Computed properties of Fr2MgZnI6 (P-3m1)

This crystal was derived from FrMgI3 (P63/mmc; itself a constructed crystal) by replacing 50% of the Mg by Zn in an ordered pattern.

Our DFT code relaxed the cell in HSE06, with our DFT code's soft PAW datasets, plane waves to 480 eV, Gaussian smearing of 0.02 eV. A copy was also relaxed with r2SCAN (our DFT code), the machine-learned potential PET-MAD-S 1.6+D3(BJ) and SCAN (VASP).

Computing times, on virtual CPUs of a shared AMD EPYC server
Method | k-points | One run
HSE06 (our DFT code) | 3×3×4 | 57 s on 4 CPUs
HSE06 (VASP) | 2×2×3 | not given
r2SCAN (our DFT code) | 3×3×4 | 45 s on 1 CPU
SCAN (VASP) | 3×3×4 | not given
OFR2 (VASP) | 3×3×4 | not given
B3PW91 (VASP) | 2×2×3 | not given
PET-MAD-S 1.6+D3(BJ) | n/a | under 1 s on 1 CPU
One run is the wall time to compute the 10-atom cell from scratch, at fixed geometry with those k-points, plus any analysis of its bands, orbitals and charges, which differs between methods. Semilocal runs correct the energies, forces and stresses of HSE06 (VASP) and B3PW91 (VASP) for a coarse k-mesh, and a single run's time leaves them out.

Spin-orbit coupling is left out of the properties listed below, though the crystal holds I. The formation energy's elemental references include the I2 molecule.

data_Fr2MgZnI6
_symmetry_space_group_name_H-M 'P-3m1'
_symmetry_Int_Tables_number 164
_cell_length_a 8.386
_cell_length_b 8.386
_cell_length_c 7.031
_cell_angle_alpha 90
_cell_angle_beta 90
_cell_angle_gamma 120
loop_
_atom_site_label
_atom_site_fract_x
_atom_site_fract_y
_atom_site_fract_z
Zn1 0 0 0
Mg1 0 0 0.5
I1 0.3164 0.1582 0.2449
Fr1 0.3333 0.6667 0.2506

Mg has 6 I at 2.91 Å; Zn has 6 I at 2.87 Å.

Property | Method and value
Band gap (eV) | HSE06 gives 3.20, r2SCAN gives 2.58, SCAN gives 2.51
Formation energy (eV/atom) | HSE06 gives −1.296, r2SCAN gives −1.405, PET-MAD-S 1.6+D3(BJ) gives −1.515, SCAN gives −1.372
Volume per atom (Å³) | HSE06 gives 42.82, r2SCAN gives 41.99, PET-MAD-S 1.6+D3(BJ) gives 39.64, SCAN gives 41.40
Bulk modulus (GPa) | PET-MAD-S 1.6+D3(BJ) gives 17
Harmonic-mean electron mass (m_e) | r2SCAN gives 0.712
Harmonic-mean hole mass (m_e) | r2SCAN gives 1.05

In HSE06 the gap is nearly direct; the valence edge is mainly I p.

At 0 K, HSE06 finds no imaginary vibration at the zone centre.